Relaxed surfaces of Ti4GaC2 (P63/mmc)

Miller indices refer to the conventional cell with roughly a = 3.1 Å, c = 22.6 Å. A slab's termination, or an adsorbate's site, needn't be the most stable one. Unless it was free, the lattice is the bulk crystal's, which may come from another functional.

A (0001) slab (4 C, 2 Ga and 8 Ti atoms), relaxed in r2SCAN+rVV10:
14
Lattice="3.066 0 0 -1.533 2.6552 0 0 0 35.1017" pbc="T T F"
Ti 1.533 0.885 7.367
C 0 1.77 8.479
Ti 0 0 9.646
Ga 1.533 0.885 11.822
Ti 0 0 14.014
C 0 1.77 15.141
Ti 1.533 0.885 16.294
Ti 0 1.77 18.807
C 1.533 0.885 19.96
Ti 0 0 21.088
Ga 0 1.77 23.279
Ti 0 0 25.456
C 1.533 0.885 26.622
Ti 0 1.77 27.734

A (10-11) slab (16 C, 8 Ga and 32 Ti atoms), relaxed in r2SCAN+rVV10:
56
Lattice="3.066 0 0 1.533 23.0709 0 0 0 28.3275" pbc="T T F"
Ga 3.066 16.836 7.774
Ti 1.533 14.601 8.175
C 3.066 13.334 8.743
Ti 1.533 18.923 8.677
C 3.066 20.011 9.523
Ti 1.533 12.156 9.574
Ti 1.533 0.631 10.016
Ga 1.533 16.573 10.128
Ti 1.533 20.992 10.576
Ti 3.066 14.327 10.691
C 3.066 1.769 10.756
Ti 1.533 9.449 11.093
Ti 3.066 18.616 11.23
C 1.533 13.084 11.429
C 3.066 8.117 11.554
Ti 1.533 2.653 11.891
Ti 3.066 11.822 12.129
C 1.533 19.665 12.225
Ti 3.066 0.256 12.386
Ti 1.533 6.975 12.396
Ga 3.066 16.245 12.779
Ga 3.066 4.693 13.067
Ti 3.066 20.682 13.242
Ti 1.533 13.952 13.325
C 1.533 1.271 13.459
Ti 3.066 9.14 13.5
Ti 1.533 18.339 13.861
C 3.066 12.722 14.05
C 1.533 7.904 14.278
Ti 3.066 2.287 14.467
Ti 1.533 11.486 14.827
C 3.066 19.355 14.868
Ti 3.066 6.674 15.003
Ti 3.066 23.015 15.085
Ga 1.533 15.933 15.26
Ga 1.533 4.381 15.548
Ti 3.066 13.651 15.931
Ti 1.533 20.37 15.942
C 3.066 0.961 16.103
Ti 1.533 8.804 16.198
Ti 3.066 17.973 16.437
C 1.533 12.509 16.773
C 3.066 7.542 16.899
Ti 1.533 2.01 17.097
Ti 3.066 11.177 17.235
Ti 1.533 6.299 17.637
C 1.533 18.858 17.572
Ti 1.533 22.705 17.752
Ga 3.066 4.053 18.2
Ti 3.066 19.995 18.312
C 1.533 0.615 18.804
Ti 3.066 8.47 18.754
C 1.533 7.292 19.584
Ti 3.066 1.703 19.65
Ti 3.066 6.025 20.152
Ga 1.533 3.79 20.554

A (10-10) slab (16 C, 8 Ga and 32 Ti atoms), relaxed in r2SCAN+rVV10:
56
Lattice="3.066 0 0 0 22.9176 0 0 0 27.0911" pbc="T T F"
Ga 0 17.188 7.815
Ti 1.533 15.019 8.449
Ti 1.533 19.358 8.449
Ti 0 1.347 9.208
Ti 0 10.112 9.208
C 0 13.833 9.154
C 0 20.543 9.154
C 1.533 2.564 9.807
C 1.533 8.895 9.807
Ti 1.533 12.735 10.081
Ti 1.533 21.641 10.081
Ga 1.533 17.188 10.183
Ti 0 3.574 10.833
Ti 0 7.885 10.833
Ti 0 15.015 11.014
Ti 0 19.362 11.014
Ti 1.533 1.256 11.607
Ti 1.533 10.203 11.607
Ga 1.533 5.729 11.779
C 1.533 13.853 11.875
C 1.533 20.524 11.875
C 0 2.389 12.554
C 0 9.07 12.554
Ti 0 12.722 12.767
Ga 0 17.188 12.824
Ti 0 21.654 12.767
Ti 1.533 3.514 13.436
Ti 1.533 7.944 13.436
Ti 1.533 14.973 13.655
Ti 1.533 19.403 13.655
Ti 0 1.263 14.325
Ga 0 5.729 14.267
Ti 0 10.195 14.325
C 0 13.848 14.537
C 0 20.529 14.537
C 1.533 2.394 15.216
C 1.533 9.065 15.216
Ga 1.533 17.188 15.312
Ti 1.533 12.715 15.484
Ti 1.533 21.661 15.484
Ti 0 3.556 16.077
Ti 0 7.903 16.077
Ti 0 15.032 16.258
Ti 0 19.344 16.258
Ga 1.533 5.729 16.908
Ti 1.533 1.276 17.01
Ti 1.533 10.183 17.01
C 1.533 14.023 17.284
C 1.533 20.354 17.284
C 0 2.374 17.937
C 0 9.085 17.937
Ti 0 12.806 17.883
Ti 0 21.571 17.883
Ti 1.533 3.56 18.642
Ti 1.533 7.899 18.642
Ga 0 5.729 19.276

A (20-21) slab (32 C, 16 Ga and 64 Ti atoms), relaxed in r2SCAN+rVV10:
112
Lattice="3.066 0 0 1.533 45.912 0 0 0 29.0584" pbc="T T F"
Ga 3.066 17.056 7.788
Ti 1.533 14.848 8.311
Ti 1.533 19.189 8.572
C 3.066 13.615 8.95
Ga 3.066 39.903 9.117
C 3.066 20.321 9.358
Ti 3.066 24.021 9.638
Ti 1.533 37.699 9.629
Ti 1.533 12.485 9.844
Ti 1.533 42.036 9.873
Ti 3.066 32.746 10.131
Ga 1.533 16.924 10.153
C 1.533 25.199 10.31
C 3.066 36.476 10.266
Ti 1.533 21.357 10.355
C 3.066 43.181 10.643
C 1.533 31.499 10.665
Ti 3.066 14.714 10.838
Ti 1.533 1 10.927
Ti 3.066 19.025 11.141
Ti 1.533 35.325 11.13
Ti 3.066 26.146 11.393
Ti 1.533 9.868 11.509
Ga 1.533 39.77 11.481
C 3.066 2.178 11.6
C 1.533 13.515 11.645
Ti 3.066 30.435 11.634
Ti 1.533 44.228 11.63
C 3.066 8.564 12.045
Ti 1.533 23.786 12.029
C 1.533 20.127 12.075
Ti 3.066 37.549 12.188
Ti 3.066 12.294 12.415
Ti 3.066 41.897 12.431
Ga 1.533 28.237 12.463
Ti 1.533 32.709 12.531
Ti 1.533 3.127 12.682
Ga 3.066 16.746 12.818
Ti 1.533 7.471 12.949
Ti 3.066 21.201 13.035
C 3.066 24.86 13.042
C 1.533 36.34 12.984
Ti 3.066 0.761 13.312
C 3.066 31.526 13.416
C 1.533 43.009 13.358
Ti 1.533 14.487 13.49
Ga 3.066 5.231 13.745
Ti 1.533 18.897 13.784
Ti 3.066 35.163 13.813
Ti 3.066 9.694 13.93
Ti 1.533 25.931 13.989
Ga 3.066 39.62 14.115
Ti 1.533 30.355 14.236
C 1.533 1.837 14.327
C 3.066 13.3 14.282
Ti 3.066 44.084 14.314
C 3.066 19.968 14.732
Ti 3.066 23.632 14.744
C 1.533 8.504 14.776
Ti 1.533 37.362 14.822
Ga 3.066 28.096 14.944
Ti 1.533 12.11 15.128
Ti 1.533 41.785 15.07
Ti 3.066 32.554 15.245
Ti 3.066 2.907 15.275
Ga 1.533 16.574 15.314
Ti 3.066 7.317 15.568
C 3.066 36.19 15.642
Ti 1.533 21.043 15.746
C 1.533 24.708 15.7
Ti 1.533 0.604 16.024
C 3.066 42.856 16.016
Ti 3.066 14.334 16.11
C 1.533 31.376 16.075
Ga 1.533 5.059 16.241
Ti 3.066 18.678 16.376
Ti 1.533 35.008 16.527
Ti 1.533 9.51 16.644
Ti 3.066 25.819 16.627
Ga 1.533 39.48 16.596
Ti 3.066 30.167 16.87
C 3.066 1.677 16.983
C 1.533 13.241 17.014
Ti 1.533 43.93 17.029
C 3.066 8.289 17.413
Ti 1.533 23.488 17.428
Ti 3.066 37.281 17.425
Ti 3.066 11.937 17.549
C 1.533 19.626 17.459
Ga 1.533 27.947 17.577
Ti 3.066 41.571 17.665
Ti 1.533 2.779 17.918
Ti 1.533 32.391 17.929
Ti 3.066 20.804 18.131
Ti 1.533 7.091 18.22
C 3.066 24.536 18.415
C 1.533 36.217 18.393
Ti 3.066 0.447 18.704
C 1.533 42.517 18.748
C 3.066 31.24 18.792
Ga 3.066 4.88 18.905
Ti 3.066 34.97 18.927
Ti 3.066 9.32 19.214
Ti 1.533 25.68 19.185
Ti 1.533 30.017 19.43
Ti 3.066 43.695 19.421
C 1.533 1.484 19.7
Ga 3.066 27.813 19.941
C 1.533 8.19 20.109
Ti 3.066 2.615 20.487
Ti 3.066 6.957 20.747
Ga 1.533 4.748 21.271
